Relaxed structures from a DFT study of these cases:
- an O vacancy with added F near the interface of amorphous Al2O3 on amorphous InGaZn4O7
- an O vacancy near the interface of amorphous Al2O3 on amorphous InGaZn4O7

They can include metastable forms and reference structures, such as a clean host or a free molecule. Learned potentials proposed many of the starting structures, and made any amorphous part.

A periodic cell (Al52FGa11In11O154Zn44, charge +1), relaxed in r2SCAN:
273
Lattice="11 0 0 0 11 0 0 0 25.5228" pbc="T T T"
Zn 0.451 1.369 0.137
Al 3.54 1.373 0.067
Zn 3.514 4.404 0.088
O 5.484 3.969 0.216
O 8.472 7.775 0.17
Al 10.568 4.624 0.401
Zn 2.149 6.927 0.353
Zn 4.999 8.643 0.426
Ga 6.583 0.518 0.504
Zn 10.414 7.897 0.552
O 6.926 9.748 0.591
In 7.465 5.841 0.684
O 3.103 8.82 0.795
Zn 8.568 2.306 1.408
O 2.928 5.613 1.463
O 5.939 7.222 1.457
O 3.897 1.891 1.714
O 10.374 1.564 1.823
O 6.831 1.379 2.11
O 7.726 3.981 2.078
O 0.808 7.586 2.122
In 7.694 8.471 2.127
O 10.773 4.501 2.189
In 5.668 3.203 2.295
Zn 4.402 6.515 2.403
Zn 1.307 5.7 2.617
O 8.631 6.612 2.563
Zn 2.3 8.875 2.652
Zn 10.699 10.9 2.776
O 9.512 9.369 2.947
O 1.647 10.679 3.031
Ga 3.018 0.955 3.068
Zn 0.304 2.77 3.16
O 4.845 4.883 3.343
In 8.933 4.822 3.63
Zn 10.446 7.696 3.569
O 3.761 7.917 3.629
O 6.929 9.589 3.677
Zn 6.313 0.605 3.825
O 2.13 2.435 3.825
O 4.395 10.975 3.789
O 5.442 2.496 4.4
Zn 5.215 8.982 4.431
O 1.941 5.456 4.462
Ga 8.651 10.024 4.604
O 10.2 3.358 4.726
In 3.418 3.841 4.691
O 10.294 0.163 4.786
Zn 5.738 5.769 4.836
O 0.929 8.374 4.85
O 9.947 6.3 5.039
Zn 2.6 7.283 5.09
Zn 1.037 10.325 5.209
O 7.673 0.457 5.333
O 7.56 5.012 5.269
Zn 4.344 0.603 5.647
O 6.378 7.396 5.567
In 0.375 4.816 5.758
O 8.946 8.649 5.8
Zn 9.466 1.595 5.876
Ga 8.151 6.864 5.906
O 2.491 0.271 6.128
O 4.669 4.661 6.105
In 6.478 3.252 6.163
O 5.022 9.779 6.205
In 10.777 7.964 6.619
O 1.878 3.586 6.655
O 3.326 7.693 6.821
Zn 6.651 10.799 6.872
O 5.447 1.474 7.025
Zn 1.56 1.664 6.954
O 8.257 2.489 7.111
Zn 5.411 8.152 7.226
Zn 2.958 9.612 7.306
O 0.627 6.169 7.418
O 0.877 9.5 7.426
O 10.773 1.481 7.575
O 8.793 6.887 7.724
Zn 4.753 5.143 7.971
O 6.312 4.04 8.211
Zn 2.397 6.796 8.213
O 6.782 9.603 8.376
Zn 4.291 1.171 8.544
Zn 9.782 2.867 8.5
Ga 2.059 3.821 8.511
O 5.676 6.768 8.536
Zn 0.157 10.837 8.602
Zn 7.078 2.336 8.734
Zn 7.38 5.607 8.832
O 2.646 2.117 8.918
Zn 10.342 5.714 8.938
O 3.912 10.289 8.892
O 3.192 5.112 9.128
In 8.354 8.498 9.124
O 8.892 4.462 9.317
O 0.497 4.006 9.426
O 9.608 10.088 9.614
O 5.78 1.378 9.875
O 2.488 7.669 9.872
O 8.656 2.017 10.031
Zn 5.736 10.222 10.035
O 10.558 7.123 10.244
O 1.212 10.948 10.262
O 7.611 7.04 10.414
Zn 5.6 7.286 10.388
In 2.905 9.595 10.639
Ga 8.64 0.323 10.708
In 2.214 1.679 10.975
Ga 8.56 3.667 11.063
Ga 1.19 7.223 11.063
Zn 3.546 5.155 11.157
O 4.825 8.838 11.237
O 7.289 10.257 11.234
Ga 5.522 2.473 11.303
O 6.731 3.886 11.306
Zn 10.84 9.873 11.348
Zn 0.559 4.397 11.373
O 3.841 3.233 11.585
O 3.601 0.32 11.717
Zn 9.099 6.886 11.682
O 9.757 4.91 11.819
O 5.007 6.149 11.946
O 1.303 8.777 12.037
O 9.797 0.312 12.139
O 1.82 5.775 12.114
O 0.795 2.641 12.159
O 9.513 8.574 12.62
Zn 6.56 5.301 12.689
O 8.617 2.677 12.836
Zn 7.882 9.561 12.935
O 5.767 1.566 13.003
Ga 10.271 1.854 13.013
Zn 4.771 7.86 12.961
Al 4.231 0.553 13.321
O 8.146 6.137 13.511
Zn 4.275 3.336 13.732
Zn 0.109 8.529 13.674
Zn 9.792 5.168 13.779
Ga 7.176 2.435 13.964
O 6.487 8.262 14.01
O 3.252 1.703 14.125
Al 2.119 6.109 14.123
O 3.153 7.558 14.068
Zn 1.587 2.704 14.213
O 6.174 4.03 14.214
O 4.349 9.981 14.207
O 2.821 4.486 14.332
O 0.213 1.26 14.409
O 0.352 6.67 14.356
O 7.317 10.591 14.541
O 10.723 3.789 14.571
O 1.308 9.657 14.721
Al 7.692 7.208 14.83
Al 2.93 9.075 14.933
Al 5.926 9.689 15.106
Al 0.405 10.958 15.488
O 7.877 1.962 15.596
Al 8.291 0.269 15.807
O 9.765 10.331 15.754
O 8.95 7.824 15.881
Al 5.95 4.557 15.976
O 6.965 6.131 16.038
O 4.679 3.137 16.106
Al 3.169 4.264 16.199
O 4.477 5.61 16.19
O 1.973 6.097 16.183
Al 0.294 6.721 16.174
O 1.684 3.211 16.284
Al 10.974 3.852 16.281
O 5.29 0.052 16.433
O 5.903 8.615 16.569
O 10.153 5.429 16.691
O 3.174 9.08 16.715
Al 9.698 8.997 16.921
O 0.857 0.415 17.038
Al 4.745 1.641 17.045
O 7.402 3.965 17.049
O 0.333 8.279 17.063
Al 6.289 7.109 17.427
Al 4.735 9.684 17.445
O 7.996 0.385 17.52
Al 8.488 5.324 17.495
Al 3.383 6.3 17.545
Al 1.428 1.955 17.561
Al 7.617 2.208 17.551
O 10.651 2.847 17.659
O 3.23 1.293 17.754
O 3.105 4.603 18.032
Al 1.822 8.899 17.967
O 5.955 2.19 18.281
O 7.622 6.573 18.439
O 4.935 6.665 18.459
O 2.38 7.332 18.602
O 9.322 9.474 18.589
O 8.571 2.049 19.119
O 9.087 4.668 19.103
O 5.049 9.345 19.052
O 2.056 10.24 19.066
Al 8.814 0.21 19.188
Al 9.923 3.142 19.239
O 1.733 2.454 19.257
Al 2.802 0.906 19.464
Al 2.574 4.067 19.621
Al 5.749 3.104 19.789
F 4.519 0.634 19.955
O 6.368 4.767 20.045
O 1.101 5.197 19.983
Al 9.838 8.58 20.006
Al 8.045 5.69 20.117
Al 5.107 6.024 20.096
O 0.57 8.412 20.112
O 10.485 0.246 20.268
O 4.015 3.146 20.26
Al 1.892 6.963 20.317
O 9.118 7.087 20.391
O 7.611 10.853 20.514
Al 4.689 8.775 20.604
Al 1.032 10.134 20.575
O 3.489 5.626 20.65
O 10.567 3.012 20.894
Al 6.022 0.399 21.07
O 2.059 0.563 21.053
O 5.678 7.329 21.137
O 3.013 8.4 21.062
O 6.002 2.166 21.276
Al 0.53 4.399 21.435
O 9.383 9.199 21.615
Al 10.742 1.405 21.691
O 5.162 9.999 21.743
Al 4.326 2.64 21.964
O 8.287 5.598 21.997
O 2.105 3.794 22.088
O 1.662 6.578 22.129
Al 8.896 7.371 22.147
Al 8.348 10.532 22.189
O 9.159 1.182 22.493
Al 3.181 5.352 22.541
O 0.755 10.093 22.494
Al 2.205 0.375 22.784
O 3.896 1.157 22.83
Al 2.801 8.08 22.8
O 4.638 4.135 22.89
O 6.753 0.352 22.966
O 10.678 4.81 22.959
O 7.505 7.991 22.99
O 0.913 1.672 23.127
Al 5.844 7.302 23.069
O 4.081 6.874 23.15
Al 8.854 4.654 23.348
O 10.289 7.502 23.273
O 7.473 3.44 23.42
Al 7.822 1.712 23.521
Al 10.485 9.302 23.498
O 3.123 9.85 23.548
Al 4.934 10.55 23.453
Al 0.664 6.363 23.67
Al 1.555 3.327 23.839
O 8.854 9.984 23.892
Al 5.98 4.29 24.042
O 2.186 5.135 24.135
O 5.639 8.892 24.136
O 6.434 5.961 24.201
O 1.771 7.873 24.238
Al 7.599 8.908 24.558
O 2.96 2.774 24.786
O 4.966 0.424 25.117
O 8.976 4.781 25.139
Al 1.999 9.565 25.071
O 0.335 3.239 25.191
O 0.176 9.535 25.2
O 7.936 1.502 25.251
O 2.088 0.346 25.456
O 0.227 6.175 25.451

A periodic cell (Al52FGa11In11O154Zn44, charge +1), relaxed in HSE06:
273
Lattice="11 0 0 0 11 0 0 0 25.5228" pbc="T T T"
O 2.098 0.361 0.023
Al 3.546 1.384 0.065
Zn 3.521 4.428 0.055
Zn 0.482 1.388 0.191
O 5.495 4.005 0.203
O 8.482 7.789 0.165
Al 10.603 4.615 0.365
Zn 2.148 6.986 0.398
Zn 5.016 8.664 0.405
Ga 6.58 0.522 0.508
Zn 10.429 7.929 0.502
O 6.928 9.754 0.58
In 7.482 5.85 0.681
O 3.124 8.859 0.788
Zn 8.567 2.303 1.421
O 2.94 5.632 1.446
O 5.946 7.233 1.428
O 3.917 1.909 1.707
O 10.382 1.575 1.839
O 6.822 1.381 2.107
O 7.739 3.979 2.082
O 10.81 4.491 2.149
O 0.832 7.607 2.122
In 7.7 8.468 2.109
In 5.69 3.223 2.278
Zn 4.413 6.529 2.388
O 8.586 6.595 2.54
Zn 1.321 5.701 2.601
Zn 2.335 8.904 2.643
Zn 10.689 10.9 2.768
O 9.514 9.361 2.927
O 1.653 10.698 3.05
Ga 3.031 0.98 3.055
Zn 0.309 2.791 3.171
O 4.851 4.894 3.32
In 8.933 4.833 3.623
Zn 10.474 7.722 3.572
O 3.773 7.927 3.629
O 6.939 9.597 3.639
O 4.383 0.016 3.818
Zn 6.293 0.645 3.845
O 2.152 2.454 3.819
O 5.497 2.547 4.369
Zn 5.265 8.953 4.433
O 1.951 5.459 4.457
Ga 8.634 10.017 4.582
O 10.202 3.391 4.714
In 3.439 3.858 4.652
O 10.271 0.159 4.767
Zn 5.757 5.737 4.831
O 0.93 8.388 4.875
O 9.962 6.303 5.003
Zn 2.605 7.298 5.088
Zn 1.033 10.34 5.139
O 7.666 0.437 5.332
O 7.579 5.021 5.271
O 6.365 7.384 5.549
Zn 4.268 0.504 5.698
In 0.386 4.825 5.743
O 8.946 8.632 5.755
Zn 9.434 1.563 5.892
Ga 8.14 6.865 5.881
O 4.654 4.652 6.087
O 2.416 0.221 6.184
In 6.456 3.234 6.163
O 5.06 9.753 6.192
In 10.754 7.948 6.607
O 1.838 3.577 6.672
O 3.283 7.696 6.844
Zn 6.628 10.811 6.88
O 5.386 1.468 7
Zn 1.526 1.665 6.984
O 8.213 2.466 7.108
Zn 5.348 8.133 7.213
O 0.592 6.158 7.406
Zn 2.822 9.577 7.392
O 0.805 9.415 7.536
O 10.733 1.45 7.585
O 8.778 6.913 7.698
Zn 4.737 5.141 7.96
O 6.297 4.046 8.183
Zn 2.346 6.787 8.236
O 6.784 9.664 8.42
Zn 4.263 1.155 8.548
Zn 9.744 2.848 8.502
Ga 2.034 3.813 8.521
O 5.666 6.768 8.522
Zn 0.101 10.815 8.635
Zn 7.043 2.356 8.755
Zn 7.373 5.616 8.801
O 2.615 2.112 8.936
O 3.87 10.278 8.894
Zn 10.333 5.707 8.963
O 3.177 5.1 9.118
In 8.332 8.512 9.08
O 8.866 4.46 9.305
O 0.475 4.007 9.427
O 9.561 10.075 9.66
O 5.737 1.389 9.878
O 2.479 7.657 9.897
O 8.623 2.015 10.027
Zn 5.739 10.242 10.077
O 10.572 7.095 10.28
O 1.204 10.926 10.272
O 7.614 7.075 10.38
Zn 5.604 7.281 10.38
In 2.894 9.583 10.645
Ga 8.621 0.336 10.741
In 2.199 1.65 10.985
Ga 8.528 3.666 11.057
Ga 1.194 7.216 11.097
Zn 3.552 5.127 11.159
O 4.816 8.835 11.222
Ga 5.493 2.454 11.329
O 6.699 3.867 11.306
O 7.246 10.349 11.328
Zn 0.536 4.378 11.379
Zn 10.828 9.878 11.377
O 3.818 3.21 11.605
O 3.568 0.292 11.748
Zn 9.076 6.912 11.671
O 9.733 4.899 11.801
O 5.01 6.143 11.935
O 9.801 0.337 12.143
O 0.792 2.621 12.143
O 1.823 5.751 12.124
O 1.29 8.771 12.062
Zn 6.529 5.256 12.717
O 9.501 8.584 12.658
O 8.578 2.665 12.804
Zn 4.79 7.857 12.943
O 5.737 1.541 13.016
Ga 10.25 1.891 13.026
Zn 7.897 9.615 12.985
Al 4.213 0.535 13.342
O 8.127 6.148 13.47
Zn 0.099 8.52 13.707
Zn 4.253 3.289 13.796
Zn 9.785 5.19 13.752
Ga 7.162 2.404 13.961
O 3.149 7.538 14.024
O 6.46 8.299 14.014
O 3.223 1.668 14.147
Al 2.13 6.081 14.089
Zn 1.573 2.673 14.218
O 6.122 3.977 14.228
O 4.349 9.98 14.259
O 0.192 1.242 14.397
O 2.783 4.447 14.372
O 0.371 6.64 14.353
O 10.701 3.746 14.466
O 7.331 10.586 14.638
Al 7.656 7.208 14.789
O 1.298 9.653 14.765
Al 2.915 9.041 14.892
Al 5.943 9.68 15.144
Al 0.408 10.985 15.513
O 7.907 1.975 15.551
O 9.789 10.339 15.823
Al 8.323 0.314 15.867
O 6.804 6.153 15.876
O 8.839 7.861 15.883
Al 5.938 4.526 15.989
O 4.61 3.095 16.179
Al 10.824 3.699 16.189
Al 3.099 4.27 16.238
O 2.031 6.101 16.186
Al 0.35 6.635 16.161
O 4.46 5.552 16.255
O 1.57 3.203 16.369
O 5.216 0.036 16.541
O 10.214 5.383 16.641
O 5.952 8.631 16.667
O 3.154 8.951 16.668
Al 9.661 8.963 16.929
O 0.899 0.572 16.998
O 7.415 4.038 17.015
O 0.279 8.186 17.039
Al 4.856 1.669 17.198
O 9.838 2.905 17.353
Al 6.364 7.02 17.355
Al 4.672 9.588 17.393
O 8.083 0.487 17.575
Al 7.956 2.352 17.6
Al 8.666 5.17 17.573
Al 3.419 6.282 17.568
Al 1.664 1.92 17.657
Al 1.776 8.727 17.886
O 3.315 1.324 18.048
O 3.086 4.603 18.074
O 6.12 2.3 18.297
O 7.706 6.469 18.337
O 4.976 6.797 18.459
O 2.378 7.269 18.627
O 9.354 9.503 18.608
O 1.85 10.107 18.898
O 1.102 2.884 19.027
O 4.422 9.615 19.083
Al 8.863 0.263 19.238
Al 10.18 3.101 19.212
O 9.223 4.654 19.198
O 8.726 2.049 19.311
Al 3.269 0.102 19.383
Al 2.465 4.134 19.644
Al 5.725 3.149 19.792
F 4.885 0.751 19.896
O 6.362 4.828 20.048
Al 9.815 8.588 20.025
O 1.066 5.314 20.069
Al 8.081 5.655 20.115
Al 5.108 6.082 20.087
O 3.948 3.183 20.232
O 0.53 8.358 20.165
O 10.564 0.284 20.33
Al 1.871 6.991 20.358
O 8.946 7.181 20.39
Al 1.015 10.114 20.531
Al 4.64 8.818 20.647
O 7.659 10.856 20.566
O 3.497 5.688 20.657
O 2.363 0.313 20.877
O 10.519 3.087 21.025
O 5.666 7.424 21.097
O 2.985 8.435 21.083
Al 6.13 0.515 21.172
O 6.007 2.293 21.333
Al 0.494 4.461 21.481
Al 10.684 1.478 21.715
O 9.445 9.228 21.653
O 5.177 10.078 21.706
Al 4.293 2.695 21.934
O 8.346 5.602 22.002
O 2.105 3.845 22.055
O 1.692 6.622 22.177
Al 8.898 7.375 22.164
Al 8.383 10.54 22.226
O 0.827 10.088 22.446
Al 3.188 5.394 22.537
Al 2.273 0.348 22.635
O 9.167 1.188 22.561
O 3.912 1.191 22.794
Al 2.789 8.101 22.819
O 4.624 4.173 22.892
O 6.767 0.395 22.976
O 1.02 1.656 22.969
O 10.701 4.866 23.019
O 7.512 8.02 22.982
O 4.1 6.917 23.139
Al 5.851 7.344 23.071
O 10.307 7.517 23.277
O 7.492 3.471 23.448
Al 8.88 4.669 23.366
Al 10.518 9.321 23.441
Al 4.934 10.584 23.444
O 3.143 9.887 23.548
Al 7.827 1.748 23.553
Al 0.688 6.382 23.697
Al 1.589 3.317 23.794
O 8.874 9.989 23.905
Al 5.984 4.323 24.026
O 2.206 5.135 24.129
O 5.65 8.932 24.11
O 6.449 5.991 24.182
O 1.792 7.902 24.267
Al 7.618 8.921 24.56
O 2.961 2.773 24.778
O 4.973 0.449 25.104
O 0.326 3.211 25.113
Al 2.012 9.611 25.066
O 8.994 4.795 25.152
O 0.192 9.571 25.156
O 7.933 1.507 25.267
O 0.249 6.186 25.463

A periodic cell (Al52Ga11In11O155Zn44), relaxed in r2SCAN:
273
Lattice="11 0 0 0 11 0 0 0 25.5228" pbc="T T T"
O 2.094 0.352 0.06
Al 3.54 1.381 0.071
Zn 3.501 4.431 0.066
Zn 0.465 1.364 0.185
O 5.479 4.023 0.227
O 8.466 7.773 0.175
Al 10.586 4.611 0.389
Zn 2.159 6.96 0.393
Zn 5.005 8.665 0.421
Ga 6.581 0.525 0.509
Zn 10.419 7.932 0.496
O 6.934 9.756 0.597
In 7.452 5.845 0.688
O 3.119 8.844 0.816
Zn 8.553 2.331 1.384
O 2.925 5.619 1.48
O 5.94 7.234 1.467
O 3.909 1.915 1.72
O 10.355 1.581 1.838
O 6.829 1.392 2.115
O 7.715 3.999 2.091
O 0.813 7.613 2.123
In 7.695 8.479 2.127
O 10.786 4.49 2.18
In 5.658 3.219 2.29
Zn 4.399 6.527 2.405
Zn 1.294 5.715 2.616
O 8.643 6.634 2.595
Zn 2.303 8.895 2.66
Zn 10.687 10.914 2.779
O 9.505 9.386 2.947
Ga 3.015 0.967 3.056
O 1.636 10.692 3.061
Zn 0.298 2.777 3.171
O 4.84 4.896 3.35
In 8.929 4.83 3.636
Zn 10.43 7.699 3.552
O 3.757 7.924 3.641
O 6.922 9.599 3.673
Zn 6.3 0.62 3.826
O 2.126 2.442 3.823
O 4.384 10.986 3.791
O 5.436 2.509 4.399
Zn 5.218 8.982 4.434
O 1.929 5.464 4.465
Ga 8.638 10.034 4.602
O 10.191 3.368 4.731
In 3.41 3.85 4.687
O 10.28 0.173 4.79
Zn 5.728 5.778 4.843
O 0.915 8.382 4.851
O 9.944 6.305 5.051
Zn 2.586 7.291 5.092
Zn 1.031 10.336 5.187
O 7.659 0.464 5.337
O 7.552 5.024 5.274
O 6.367 7.405 5.572
Zn 4.324 0.595 5.654
In 0.369 4.821 5.768
O 8.934 8.658 5.793
Zn 9.454 1.598 5.883
Ga 8.142 6.874 5.904
O 2.473 0.266 6.137
O 4.654 4.67 6.106
In 6.465 3.256 6.161
O 5.023 9.784 6.203
In 10.764 7.967 6.615
O 1.868 3.583 6.655
O 3.306 7.7 6.827
Zn 6.639 10.81 6.88
O 5.426 1.479 7.025
Zn 1.55 1.659 6.978
O 8.241 2.495 7.107
Zn 5.39 8.165 7.233
Zn 2.916 9.611 7.318
O 0.617 6.177 7.423
O 0.851 9.497 7.448
O 10.756 1.479 7.58
O 8.785 6.907 7.722
Zn 4.738 5.142 7.974
O 6.301 4.048 8.202
Zn 2.384 6.793 8.221
O 6.774 9.625 8.392
Zn 4.276 1.165 8.549
Zn 9.768 2.874 8.498
Ga 2.049 3.817 8.514
O 5.661 6.771 8.528
Zn 0.136 10.839 8.621
Zn 7.056 2.343 8.737
Zn 7.368 5.623 8.819
O 2.621 2.105 8.908
Zn 10.33 5.728 8.949
O 3.895 10.282 8.883
O 3.18 5.109 9.13
In 8.354 8.52 9.125
O 8.874 4.476 9.301
O 0.477 4.014 9.409
O 9.594 10.106 9.643
O 5.759 1.383 9.878
O 2.469 7.662 9.881
O 8.636 2.028 10.01
Zn 5.735 10.237 10.06
O 10.546 7.139 10.252
O 1.206 10.945 10.272
O 7.603 7.059 10.4
Zn 5.594 7.277 10.385
In 2.895 9.585 10.63
Ga 8.633 0.352 10.734
In 2.217 1.673 10.989
Ga 8.53 3.684 11.048
Ga 1.175 7.226 11.081
Zn 3.544 5.129 11.175
O 4.823 8.835 11.221
Ga 5.489 2.478 11.314
O 6.692 3.898 11.28
O 7.278 10.294 11.272
Zn 0.543 4.391 11.362
Zn 10.838 9.914 11.398
O 3.801 3.209 11.56
O 3.609 0.293 11.701
Zn 9.076 6.912 11.682
O 9.745 4.925 11.793
O 5 6.147 11.943
O 0.784 2.642 12.135
O 1.814 5.764 12.112
O 1.292 8.78 12.056
O 9.789 0.357 12.161
O 9.506 8.594 12.644
Zn 6.532 5.273 12.71
O 8.569 2.683 12.767
O 5.746 1.549 13
Ga 10.244 1.929 13.046
Zn 4.8 7.868 12.952
Zn 7.891 9.613 12.976
Al 4.228 0.518 13.309
O 8.131 6.155 13.469
Zn 0.095 8.523 13.705
Zn 9.797 5.212 13.754
Ga 7.174 2.414 13.947
Zn 4.285 3.249 13.895
O 3.157 7.53 14.021
O 6.474 8.315 14.006
O 3.204 1.637 14.093
Al 2.135 6.074 14.1
Zn 1.581 2.678 14.196
O 6.147 3.993 14.214
O 4.356 9.966 14.225
O 2.769 4.424 14.348
O 0.365 6.638 14.347
O 0.22 1.231 14.374
O 10.659 3.72 14.446
O 7.326 10.604 14.608
O 1.308 9.645 14.746
Al 7.658 7.216 14.793
Al 2.926 9.036 14.893
Al 5.941 9.702 15.151
O 7.967 1.98 15.507
Al 0.411 10.97 15.497
Al 8.34 0.31 15.838
O 9.788 10.311 15.775
O 6.757 6.199 15.866
O 8.875 7.831 15.88
Al 5.96 4.545 15.983
O 4.591 3.071 16.093
Al 10.814 3.685 16.179
Al 3.083 4.246 16.24
O 4.445 5.518 16.247
O 2.033 6.086 16.167
Al 0.36 6.648 16.168
O 1.554 3.178 16.351
O 5.22 0.031 16.492
O 10.246 5.378 16.648
O 5.967 8.645 16.675
O 3.171 8.963 16.665
O 7.497 4.08 16.915
Al 9.677 8.962 16.925
O 0.848 0.538 17.01
O 0.307 8.207 17.038
Al 4.859 1.662 17.164
O 9.853 2.87 17.349
Al 6.364 7.036 17.377
Al 4.685 9.607 17.409
O 8.093 0.483 17.544
Al 7.968 2.373 17.562
Al 8.692 5.199 17.579
Al 3.428 6.259 17.577
Al 1.637 1.887 17.657
Al 1.804 8.761 17.918
O 3.302 1.36 17.983
O 6.161 2.401 18.129
O 3.07 4.577 18.078
O 7.711 6.476 18.341
O 4.983 6.745 18.468
O 2.387 7.264 18.615
O 9.351 9.49 18.603
O 1.964 10.156 18.907
O 1.085 2.865 19.029
O 4.483 9.588 19.096
Al 8.844 0.252 19.228
Al 10.17 3.079 19.215
O 9.226 4.64 19.194
O 8.702 2.038 19.304
Al 3.427 0.217 19.436
Al 2.452 4.109 19.661
O 5.027 0.919 19.775
Al 5.643 2.838 19.778
O 6.359 4.711 20.037
Al 9.827 8.57 20.024
O 1.049 5.312 20.068
Al 8.048 5.598 20.132
Al 5.123 5.972 20.09
O 0.556 8.388 20.112
O 10.582 0.291 20.323
O 3.907 3.171 20.304
Al 1.88 6.985 20.354
O 8.984 7.134 20.391
Al 1.067 10.151 20.492
Al 4.649 8.767 20.636
O 7.67 10.819 20.57
O 3.478 5.675 20.662
O 2.394 0.35 20.897
O 10.494 3.086 21.037
Al 6.088 0.471 21.09
O 5.666 7.353 21.099
O 2.985 8.414 21.083
O 6.054 2.277 21.47
Al 0.457 4.473 21.486
Al 10.66 1.472 21.724
O 9.453 9.21 21.656
O 5.15 10.038 21.709
Al 4.337 2.665 21.982
O 8.317 5.593 22.022
O 2.048 3.863 22.087
O 1.666 6.627 22.184
Al 8.892 7.362 22.161
Al 8.355 10.51 22.233
O 0.845 10.067 22.437
Al 3.166 5.388 22.545
Al 2.271 0.343 22.648
O 9.13 1.178 22.55
Al 2.772 8.108 22.823
O 3.902 1.183 22.866
O 4.59 4.172 22.93
O 6.748 0.323 23
O 0.993 1.639 23.002
O 10.673 4.869 23.038
O 7.501 8.026 22.97
Al 5.838 7.335 23.063
O 4.08 6.916 23.151
O 10.291 7.511 23.299
Al 8.86 4.663 23.387
Al 10.517 9.32 23.43
Al 4.947 10.575 23.444
Al 7.756 1.746 23.503
O 7.47 3.485 23.481
O 3.14 9.874 23.572
Al 0.672 6.381 23.713
Al 1.562 3.31 23.807
O 8.879 9.972 23.915
Al 5.963 4.331 24.038
O 5.649 8.912 24.136
O 2.188 5.145 24.158
O 6.434 6 24.197
O 1.779 7.896 24.287
Al 7.608 8.916 24.56
O 2.936 2.777 24.805
O 4.963 0.427 25.134
O 0.304 3.203 25.138
Al 2.011 9.603 25.087
O 7.907 1.523 25.241
O 8.978 4.789 25.18
O 0.186 9.579 25.164
O 0.234 6.182 25.487
